Relaxed structures from a DFT study of the Cu vacancy at the intrinsic stacking fault on (111) in Cu (Fm-3m)

They can include metastable forms and reference structures, such as a clean host or a free molecule. Learned potentials proposed many of the starting structures, and made any amorphous part.

A guest at one site (Cu131), relaxed in r2SCAN:
131
Lattice="7.5852 -4.3793 0 0 8.7586 0 0 0 22.7193" pbc="T T T"
Cu 5.058 -2.92 2.062
Cu 1.264 -0.729 2.066
Cu 3.793 -0.73 2.063
Cu 6.322 -0.73 2.062
Cu 0.001 1.459 2.066
Cu 2.528 1.459 2.066
Cu 5.056 1.459 2.062
Cu 1.264 3.65 2.063
Cu 3.792 3.649 2.062
Cu 6.32 3.649 2.063
Cu 0 5.84 2.062
Cu 2.528 5.84 2.062
Cu 2.53 -1.459 4.132
Cu 5.059 -1.461 4.126
Cu 1.264 0.73 4.138
Cu 3.792 0.728 4.132
Cu 6.321 0.73 4.125
Cu 0.002 2.92 4.132
Cu 2.527 2.92 4.132
Cu 5.054 2.918 4.126
Cu 7.584 2.921 4.132
Cu 1.264 5.112 4.126
Cu 3.793 5.109 4.125
Cu 6.321 5.107 4.132
Cu 3.798 -2.191 6.193
Cu 6.324 -2.192 6.194
Cu 0 0 6.206
Cu 2.528 0 6.206
Cu 5.06 -0.004 6.193
Cu 1.264 2.19 6.206
Cu 3.789 2.188 6.194
Cu 6.315 2.189 6.193
Cu 0.002 4.385 6.193
Cu 2.526 4.385 6.193
Cu 5.053 4.375 6.193
Cu 1.264 6.573 6.194
Cu 5.065 -2.924 8.256
Cu 1.264 -0.713 8.281
Cu 3.789 -0.728 8.26
Cu 6.329 -0.734 8.256
Cu 0.015 1.451 8.281
Cu 2.514 1.451 8.281
Cu 5.049 1.455 8.256
Cu 1.264 3.646 8.26
Cu 3.785 3.645 8.256
Cu 6.324 3.651 8.26
Cu 0 5.848 8.256
Cu 2.528 5.848 8.256
Cu 6.344 -3.65 10.318
Cu 5.058 -1.46 10.318
Cu 2.518 -1.439 10.318
Cu 3.77 0.729 10.318
Cu 6.321 0.73 10.317
Cu 0.012 2.9 10.318
Cu 2.516 2.9 10.318
Cu 5.056 2.919 10.318
Cu 1.264 5.111 10.318
Cu 3.793 5.109 10.317
Cu 0.011 7.319 10.318
Cu 5.063 -2.923 12.384
Cu 1.264 -0.716 12.364
Cu 3.787 -0.727 12.384
Cu 6.327 -0.734 12.384
Cu 0.012 1.453 12.364
Cu 2.516 1.453 12.364
Cu 5.05 1.456 12.384
Cu 1.264 3.644 12.384
Cu 3.786 3.645 12.384
Cu 6.326 3.652 12.384
Cu 0 5.847 12.384
Cu 2.528 5.847 12.384
Cu 1.264 0.73 14.439
Cu 6.321 0.73 14.449
Cu 3.793 5.109 14.449
Cu 6.323 -3.649 14.451
Cu 2.527 -1.458 14.451
Cu 5.056 -1.459 14.452
Cu 3.79 0.73 14.451
Cu 0.001 2.917 14.451
Cu 2.528 2.917 14.451
Cu 5.058 2.92 14.452
Cu 1.264 5.108 14.452
Cu 0.001 7.301 14.451
Cu 3.791 -2.19 16.516
Cu 6.32 -2.189 16.515
Cu 0.002 0.001 16.514
Cu 2.527 0.001 16.514
Cu 5.056 0.001 16.516
Cu 1.264 2.188 16.514
Cu 3.794 2.19 16.515
Cu 6.323 2.19 16.516
Cu -0.001 4.378 16.516
Cu 2.529 4.378 16.516
Cu 5.058 4.381 16.516
Cu 1.264 6.568 16.515
Cu 5.056 -2.919 18.583
Cu 1.264 -0.73 18.581
Cu 3.792 -0.73 18.582
Cu 6.32 -0.73 18.583
Cu 0 1.46 18.581
Cu 2.529 1.46 18.581
Cu 5.057 1.461 18.583
Cu 1.264 3.649 18.582
Cu 3.793 3.649 18.583
Cu 6.322 3.65 18.582
Cu 0 5.838 18.583
Cu 2.528 5.838 18.583
Cu 6.321 -3.649 20.649
Cu 2.528 -1.46 20.649
Cu 1.264 0.73 20.648
Cu 3.793 0.73 20.649
Cu 6.321 0.73 20.649
Cu 0 2.92 20.649
Cu 2.529 2.92 20.649
Cu 3.793 5.109 20.649
Cu 0 7.299 20.649
Cu 5.057 -1.46 20.65
Cu 5.057 2.92 20.65
Cu 1.264 5.109 20.65
Cu 3.793 -2.19 22.716
Cu 6.322 -2.19 22.715
Cu 0 0 22.716
Cu 2.528 0 22.716
Cu 5.057 0 22.716
Cu 1.264 2.19 22.716
Cu 3.792 2.189 22.715
Cu 6.321 2.189 22.716
Cu 0 4.38 22.716
Cu 2.529 4.38 22.716
Cu 5.056 4.379 22.716
Cu 1.264 6.57 22.715

A guest at one site (Cu131), relaxed in r2SCAN:
131
Lattice="7.5852 -4.3793 0 0 8.7586 0 0 0 22.7193" pbc="T T T"
Cu 3.793 -2.189 -0.002
Cu 6.322 -2.19 -0.002
Cu 0 0 -0.001
Cu 2.528 0.001 0.002
Cu 5.057 0 -0.001
Cu 1.265 2.189 0.002
Cu 3.792 2.189 0.002
Cu 6.32 2.189 -0.002
Cu 0.001 4.379 -0.002
Cu 2.528 4.38 -0.001
Cu 5.056 4.379 -0.002
Cu 1.264 6.57 -0.002
Cu 5.057 -2.92 2.061
Cu 1.263 -0.729 2.068
Cu 3.794 -0.729 2.068
Cu 6.323 -0.731 2.062
Cu 0 1.458 2.068
Cu 2.528 1.46 2.073
Cu 5.057 1.458 2.068
Cu 6.319 3.648 2.062
Cu 1.266 3.65 2.068
Cu 3.791 3.65 2.068
Cu 0 5.839 2.061
Cu 2.528 5.842 2.062
Cu 2.528 -1.456 4.13
Cu 5.062 -1.461 4.129
Cu 1.264 0.73 4.142
Cu 3.793 0.73 4.142
Cu 6.325 0.725 4.129
Cu 0.003 2.918 4.13
Cu 2.528 2.92 4.142
Cu 5.054 2.918 4.13
Cu 7.579 2.919 4.129
Cu 1.266 5.115 4.129
Cu 3.791 5.115 4.129
Cu 6.317 5.105 4.129
Cu 3.793 -2.18 6.193
Cu 6.329 -2.194 6.193
Cu 0.003 0.002 6.197
Cu 2.528 0.017 6.216
Cu 5.054 0.002 6.197
Cu 1.279 2.181 6.216
Cu 3.777 2.181 6.216
Cu 6.313 2.185 6.193
Cu 0.008 4.374 6.193
Cu 2.528 4.376 6.197
Cu 5.049 4.374 6.193
Cu 1.264 6.578 6.193
Cu 5.057 -2.92 8.249
Cu 6.322 -0.73 8.25
Cu 6.32 3.649 8.25
Cu 0 5.839 8.249
Cu 2.528 5.84 8.25
Cu 1.276 -0.708 8.251
Cu 3.78 -0.708 8.251
Cu 0.025 1.46 8.251
Cu 5.032 1.46 8.251
Cu 1.277 3.628 8.251
Cu 3.78 3.628 8.251
Cu 6.328 -3.645 10.31
Cu 2.528 -1.454 10.309
Cu 5.05 -1.456 10.31
Cu 1.277 0.737 10.293
Cu 3.78 0.737 10.293
Cu 6.314 0.734 10.31
Cu 0.005 2.917 10.309
Cu 2.528 2.905 10.293
Cu 5.052 2.917 10.309
Cu 1.264 5.101 10.31
Cu 3.793 5.101 10.31
Cu 0.007 7.303 10.31
Cu 5.057 -2.92 12.381
Cu 1.266 -0.728 12.383
Cu 3.791 -0.728 12.383
Cu 6.321 -0.73 12.384
Cu 0.002 1.461 12.383
Cu 2.528 1.46 12.373
Cu 5.055 1.461 12.383
Cu 1.265 3.647 12.383
Cu 3.792 3.647 12.383
Cu 6.321 3.65 12.384
Cu 0 5.839 12.381
Cu 2.528 5.839 12.384
Cu 6.322 -3.648 14.452
Cu 2.528 -1.46 14.454
Cu 5.055 -1.459 14.452
Cu 1.266 0.731 14.451
Cu 3.791 0.731 14.451
Cu 6.32 0.731 14.452
Cu 0 2.92 14.454
Cu 2.528 2.918 14.451
Cu 5.057 2.92 14.454
Cu 1.264 5.108 14.452
Cu 3.793 5.108 14.452
Cu 0.001 7.299 14.452
Cu 6.32 -2.189 16.518
Cu 0 0 16.518
Cu 2.528 0 16.518
Cu 5.056 0 16.518
Cu 7.584 0 16.518
Cu 1.264 2.19 16.518
Cu 3.793 2.19 16.518
Cu 6.322 2.19 16.518
Cu 2.528 4.379 16.518
Cu 5.058 4.379 16.518
Cu 1.264 6.568 16.518
Cu 3.792 6.568 16.518
Cu 5.057 -2.92 18.585
Cu 1.264 -0.73 18.585
Cu 3.793 -0.73 18.585
Cu 6.321 -0.73 18.586
Cu 0 1.46 18.585
Cu 2.528 1.46 18.585
Cu 5.057 1.46 18.585
Cu 1.264 3.65 18.585
Cu 3.793 3.65 18.585
Cu 6.321 3.65 18.586
Cu 0 5.839 18.585
Cu 2.528 5.839 18.586
Cu 6.321 -3.649 20.652
Cu 2.528 -1.459 20.651
Cu 5.057 -1.46 20.652
Cu 1.264 0.73 20.652
Cu 3.793 0.73 20.652
Cu 6.321 0.73 20.652
Cu 0.001 2.919 20.651
Cu 2.528 2.92 20.652
Cu 5.056 2.919 20.651
Cu 1.264 5.109 20.652
Cu 3.793 5.109 20.652
Cu 0 7.298 20.652

A guest at one site (Cu131), relaxed in r2SCAN:
131
Lattice="7.5852 -4.3793 0 0 8.7586 0 0 0 22.7193" pbc="T T T"
Cu 3.795 -2.191 -0.002
Cu 6.322 -2.189 0.004
Cu 0 0 0.009
Cu 2.528 -0.002 0.004
Cu 1.263 2.19 0.004
Cu 3.79 2.188 -0.002
Cu 6.32 2.191 0.004
Cu 0 4.382 -0.002
Cu 5.057 4.378 0.004
Cu 1.266 6.57 0.004
Cu 5.06 -2.921 2.066
Cu 1.264 -0.73 2.078
Cu 3.796 -0.734 2.065
Cu 6.323 -0.725 2.065
Cu 0 1.46 2.078
Cu 2.525 1.458 2.066
Cu 5.051 1.459 2.065
Cu 3.789 3.645 2.065
Cu 6.321 3.649 2.078
Cu 1.262 3.655 2.065
Cu 0 5.843 2.066
Cu 2.534 5.838 2.065
Cu 2.525 -1.458 4.133
Cu 5.065 -1.464 4.129
Cu 3.784 0.725 4.129
Cu 6.321 0.739 4.129
Cu 0 2.916 4.133
Cu 2.52 2.915 4.129
Cu 5.06 2.921 4.133
Cu 1.264 5.119 4.129
Cu 3.801 5.104 4.129
Cu 6.336 -3.658 4.152
Cu 1.249 0.721 4.152
Cu 0 7.316 4.152
Cu 3.793 -2.19 6.187
Cu 6.333 -2.211 6.187
Cu 2.504 0 6.187
Cu 5.057 0 6.187
Cu 1.252 2.169 6.187
Cu 3.792 2.19 6.187
Cu 6.333 2.211 6.187
Cu 0 4.379 6.187
Cu 2.528 4.379 6.187
Cu 5.081 4.379 6.187
Cu 1.252 6.59 6.187
Cu 5.06 -2.922 8.24
Cu 1.249 -0.721 8.223
Cu 3.785 -0.725 8.244
Cu 6.321 -0.739 8.244
Cu 0 1.442 8.223
Cu 2.525 1.458 8.24
Cu 5.065 1.464 8.244
Cu 1.264 3.64 8.244
Cu 3.8 3.654 8.244
Cu 6.336 3.658 8.223
Cu 0 5.843 8.24
Cu 2.521 5.844 8.244
Cu 6.321 -3.649 10.301
Cu 2.527 -1.459 10.311
Cu 5.052 -1.459 10.311
Cu 1.264 0.73 10.301
Cu 3.796 0.733 10.311
Cu 6.322 0.725 10.311
Cu 0 2.918 10.311
Cu 2.533 2.921 10.311
Cu 5.059 2.921 10.311
Cu 1.263 5.105 10.311
Cu 3.789 5.113 10.311
Cu 0 7.299 10.301
Cu 5.058 -2.92 12.383
Cu 1.263 -0.729 12.382
Cu 3.791 -0.728 12.386
Cu 6.32 -0.732 12.386
Cu 0 1.458 12.382
Cu 2.528 1.459 12.383
Cu 5.059 1.46 12.386
Cu 1.265 3.647 12.386
Cu 3.794 3.651 12.386
Cu 6.322 3.65 12.382
Cu 0 5.84 12.383
Cu 2.526 5.839 12.386
Cu 6.321 -3.649 14.454
Cu 2.528 -1.459 14.455
Cu 5.055 -1.46 14.455
Cu 1.264 0.73 14.454
Cu 3.793 0.731 14.455
Cu 6.322 0.729 14.455
Cu 0 2.919 14.455
Cu 2.53 2.919 14.455
Cu 5.058 2.92 14.455
Cu 1.263 5.108 14.455
Cu 3.792 5.11 14.455
Cu 0 7.299 14.454
Cu 3.792 -2.189 16.523
Cu 6.321 -2.19 16.521
Cu 0 0 16.52
Cu 2.529 0 16.521
Cu 5.057 0 16.521
Cu 1.265 2.19 16.521
Cu 3.793 2.19 16.523
Cu 6.321 2.189 16.521
Cu 0 4.379 16.523
Cu 2.528 4.379 16.521
Cu 5.057 4.38 16.521
Cu 1.264 6.569 16.521
Cu 5.057 -2.92 18.587
Cu 1.264 -0.73 18.588
Cu 3.793 -0.73 18.588
Cu 6.321 -0.73 18.588
Cu 0 1.46 18.588
Cu 2.528 1.459 18.587
Cu 5.057 1.459 18.588
Cu 1.265 3.649 18.588
Cu 3.792 3.65 18.588
Cu 6.321 3.649 18.588
Cu 0 5.84 18.587
Cu 2.528 5.839 18.588
Cu 6.321 -3.65 20.657
Cu 2.529 -1.46 20.655
Cu 5.058 -1.46 20.654
Cu 1.264 0.73 20.657
Cu 3.792 0.729 20.654
Cu 6.321 0.731 20.654
Cu 0 2.92 20.655
Cu 2.528 2.919 20.654
Cu 5.057 2.919 20.655
Cu 1.264 5.11 20.654
Cu 3.793 5.109 20.654
Cu 0 7.299 20.657
Cu 5.057 0 22.716
Cu 2.528 4.379 22.716

A guest at one site (Cu131), relaxed in r2SCAN:
131
Lattice="7.5852 -4.3793 0 0 8.7586 0 0 0 22.7193" pbc="T T T"
Cu 3.793 -2.18 0.001
Cu 6.329 -2.194 0.001
Cu 0.003 0.002 0.006
Cu 2.528 0.017 0.024
Cu 5.054 0.002 0.006
Cu 1.279 2.181 0.024
Cu 3.777 2.181 0.024
Cu 6.313 2.185 0.001
Cu 0.008 4.375 0.001
Cu 2.528 4.376 0.006
Cu 5.049 4.375 0.001
Cu 1.264 6.578 0.001
Cu 5.057 -2.92 2.059
Cu 1.276 -0.709 2.059
Cu 3.78 -0.709 2.059
Cu 6.321 -0.73 2.059
Cu 0.024 1.46 2.059
Cu 5.032 1.46 2.059
Cu 1.276 3.628 2.059
Cu 3.78 3.628 2.059
Cu 6.321 3.649 2.059
Cu 0 5.839 2.059
Cu 2.528 5.839 2.059
Cu 6.329 -3.645 4.117
Cu 2.528 -1.456 4.113
Cu 5.049 -1.455 4.117
Cu 1.279 0.739 4.094
Cu 3.777 0.739 4.094
Cu 6.313 0.735 4.117
Cu 0.003 2.918 4.113
Cu 2.528 2.902 4.094
Cu 5.054 2.918 4.113
Cu 1.264 5.1 4.117
Cu 3.793 5.1 4.117
Cu 0.008 7.303 4.117
Cu 6.317 -2.185 6.181
Cu 0.003 0.002 6.18
Cu 2.528 0 6.168
Cu 5.054 0.002 6.18
Cu 7.579 0.001 6.181
Cu 1.264 2.19 6.168
Cu 3.793 2.19 6.168
Cu 6.325 2.194 6.181
Cu 2.528 4.376 6.18
Cu 5.063 4.38 6.181
Cu 1.266 6.564 6.181
Cu 3.791 6.564 6.181
Cu 5.057 -2.92 8.248
Cu 1.266 -0.731 8.241
Cu 3.791 -0.731 8.241
Cu 6.319 -0.729 8.247
Cu 0 1.461 8.241
Cu 2.528 1.46 8.236
Cu 5.057 1.461 8.241
Cu 1.263 3.649 8.241
Cu 3.794 3.649 8.241
Cu 6.323 3.651 8.247
Cu 0 5.839 8.248
Cu 2.528 5.837 8.247
Cu 6.322 -3.649 10.315
Cu 2.528 -1.46 10.314
Cu 5.056 -1.459 10.315
Cu 1.264 0.73 10.311
Cu 3.792 0.73 10.311
Cu 6.32 0.73 10.315
Cu 0 2.92 10.314
Cu 2.528 2.919 10.311
Cu 5.057 2.92 10.314
Cu 1.264 5.109 10.315
Cu 3.793 5.109 10.315
Cu 0.001 7.299 10.315
Cu 5.057 -2.92 12.39
Cu 1.264 -0.73 12.39
Cu 3.793 -0.73 12.39
Cu 6.321 -0.73 12.392
Cu 0 1.46 12.39
Cu 2.528 1.46 12.388
Cu 5.056 1.46 12.39
Cu 1.264 3.649 12.39
Cu 3.792 3.649 12.39
Cu 6.321 3.649 12.392
Cu 0 5.839 12.39
Cu 2.528 5.839 12.392
Cu 6.321 -3.649 14.461
Cu 2.528 -1.459 14.46
Cu 5.057 -1.46 14.461
Cu 1.264 0.73 14.46
Cu 3.792 0.73 14.46
Cu 6.321 0.73 14.461
Cu 0.001 2.919 14.46
Cu 2.528 2.919 14.46
Cu 5.056 2.919 14.46
Cu 1.264 5.109 14.461
Cu 3.793 5.109 14.461
Cu 0 7.298 14.461
Cu 3.793 -2.189 16.526
Cu 6.322 -2.19 16.526
Cu 0 0 16.527
Cu 2.528 0.001 16.529
Cu 5.057 0 16.527
Cu 1.265 2.189 16.529
Cu 3.792 2.189 16.529
Cu 6.32 2.189 16.526
Cu 0.001 4.379 16.526
Cu 2.528 4.38 16.527
Cu 5.056 4.379 16.526
Cu 1.264 6.57 16.526
Cu 5.057 -2.92 18.589
Cu 1.263 -0.729 18.596
Cu 3.794 -0.729 18.596
Cu 6.323 -0.731 18.59
Cu 0 1.458 18.596
Cu 2.528 1.46 18.601
Cu 5.057 1.458 18.596
Cu 6.319 3.648 18.59
Cu 1.266 3.65 18.596
Cu 3.791 3.65 18.596
Cu 0 5.839 18.589
Cu 2.528 5.842 18.59
Cu 2.528 -1.456 20.658
Cu 5.062 -1.461 20.656
Cu 1.264 0.73 20.669
Cu 3.793 0.73 20.669
Cu 6.325 0.725 20.656
Cu 0.003 2.918 20.658
Cu 2.528 2.92 20.669
Cu 5.054 2.918 20.658
Cu 7.579 2.919 20.656
Cu 1.266 5.115 20.656
Cu 3.791 5.115 20.656
Cu 6.317 5.105 20.656

A guest at one site (Cu131), relaxed in r2SCAN:
131
Lattice="7.5852 -4.3793 0 0 8.7586 0 0 0 22.7193" pbc="T T T"
Cu 5.06 -2.921 2.049
Cu 1.249 -0.721 2.031
Cu 0 1.442 2.031
Cu 2.525 1.458 2.049
Cu 6.336 3.658 2.031
Cu 0 5.843 2.049
Cu 3.785 -0.725 2.053
Cu 6.321 -0.739 2.053
Cu 5.065 1.464 2.053
Cu 1.264 3.64 2.053
Cu 3.801 3.654 2.053
Cu 2.52 5.844 2.053
Cu 6.321 -3.649 4.104
Cu 2.525 -1.458 4.116
Cu 5.051 -1.459 4.117
Cu 1.264 0.73 4.104
Cu 3.796 0.734 4.117
Cu 6.323 0.724 4.117
Cu 0 2.916 4.116
Cu 2.534 2.92 4.117
Cu 5.06 2.921 4.116
Cu 1.262 5.104 4.117
Cu 3.789 5.114 4.117
Cu 0 7.299 4.104
Cu 3.79 -2.188 6.184
Cu 6.319 -2.191 6.178
Cu 0 0 6.173
Cu 2.528 0.002 6.178
Cu 5.057 0 6.185
Cu 1.266 2.189 6.178
Cu 3.795 2.191 6.184
Cu 6.322 2.189 6.178
Cu 0 4.377 6.184
Cu 2.528 4.379 6.185
Cu 5.057 4.381 6.178
Cu 1.263 6.568 6.178
Cu 5.057 -2.919 8.246
Cu 1.264 -0.73 8.243
Cu 3.792 -0.729 8.247
Cu 6.321 -0.731 8.247
Cu 0 1.459 8.243
Cu 2.529 1.46 8.246
Cu 5.058 1.46 8.247
Cu 1.264 3.648 8.247
Cu 3.793 3.65 8.247
Cu 6.321 3.65 8.243
Cu 0 5.839 8.246
Cu 2.528 5.839 8.247
Cu 6.321 -3.65 10.316
Cu 2.528 -1.46 10.317
Cu 5.057 -1.459 10.317
Cu 1.264 0.73 10.316
Cu 3.793 0.73 10.317
Cu 6.321 0.73 10.317
Cu 0 2.919 10.317
Cu 2.528 2.92 10.317
Cu 5.057 2.92 10.317
Cu 1.265 5.109 10.317
Cu 3.792 5.109 10.317
Cu 0 7.299 10.316
Cu 5.057 -2.92 12.392
Cu 1.264 -0.73 12.393
Cu 3.793 -0.73 12.393
Cu 6.321 -0.73 12.393
Cu 0 1.459 12.393
Cu 2.528 1.46 12.392
Cu 5.057 1.459 12.393
Cu 1.265 3.649 12.393
Cu 3.792 3.65 12.393
Cu 6.321 3.65 12.393
Cu 0 5.84 12.392
Cu 2.528 5.839 12.393
Cu 6.321 -3.65 14.466
Cu 2.529 -1.46 14.464
Cu 5.058 -1.46 14.462
Cu 1.264 0.73 14.466
Cu 3.792 0.729 14.462
Cu 6.321 0.731 14.462
Cu 0 2.92 14.464
Cu 2.528 2.919 14.462
Cu 5.057 2.919 14.464
Cu 1.264 5.11 14.462
Cu 3.793 5.109 14.462
Cu 0 7.299 14.466
Cu 3.795 -2.191 16.526
Cu 6.322 -2.189 16.532
Cu 0 0 16.537
Cu 2.528 -0.002 16.532
Cu 5.057 0 16.525
Cu 1.263 2.19 16.532
Cu 3.79 2.188 16.526
Cu 6.319 2.191 16.532
Cu 0 4.382 16.526
Cu 2.528 4.379 16.525
Cu 5.057 4.378 16.532
Cu 1.266 6.57 16.532
Cu 5.06 -2.921 18.594
Cu 1.264 -0.73 18.605
Cu 3.796 -0.734 18.593
Cu 6.323 -0.724 18.593
Cu 0 1.46 18.605
Cu 2.525 1.458 18.594
Cu 5.051 1.459 18.593
Cu 3.789 3.645 18.593
Cu 6.321 3.649 18.605
Cu 1.262 3.655 18.593
Cu 0 5.842 18.594
Cu 2.534 5.838 18.593
Cu 6.336 -3.658 20.679
Cu 2.525 -1.458 20.661
Cu 5.065 -1.464 20.656
Cu 1.249 0.721 20.679
Cu 3.785 0.725 20.656
Cu 6.321 0.739 20.656
Cu 0 2.916 20.661
Cu 2.52 2.915 20.656
Cu 5.06 2.921 20.661
Cu 1.264 5.119 20.656
Cu 3.801 5.104 20.656
Cu 0 7.316 20.679
Cu 3.793 -2.19 22.714
Cu 6.333 -2.211 22.714
Cu 2.504 0 22.714
Cu 5.057 0 22.714
Cu 1.252 2.169 22.714
Cu 3.793 2.19 22.714
Cu 6.333 2.211 22.714
Cu 0 4.379 22.714
Cu 2.528 4.379 22.714
Cu 5.081 4.379 22.714
Cu 1.252 6.59 22.714
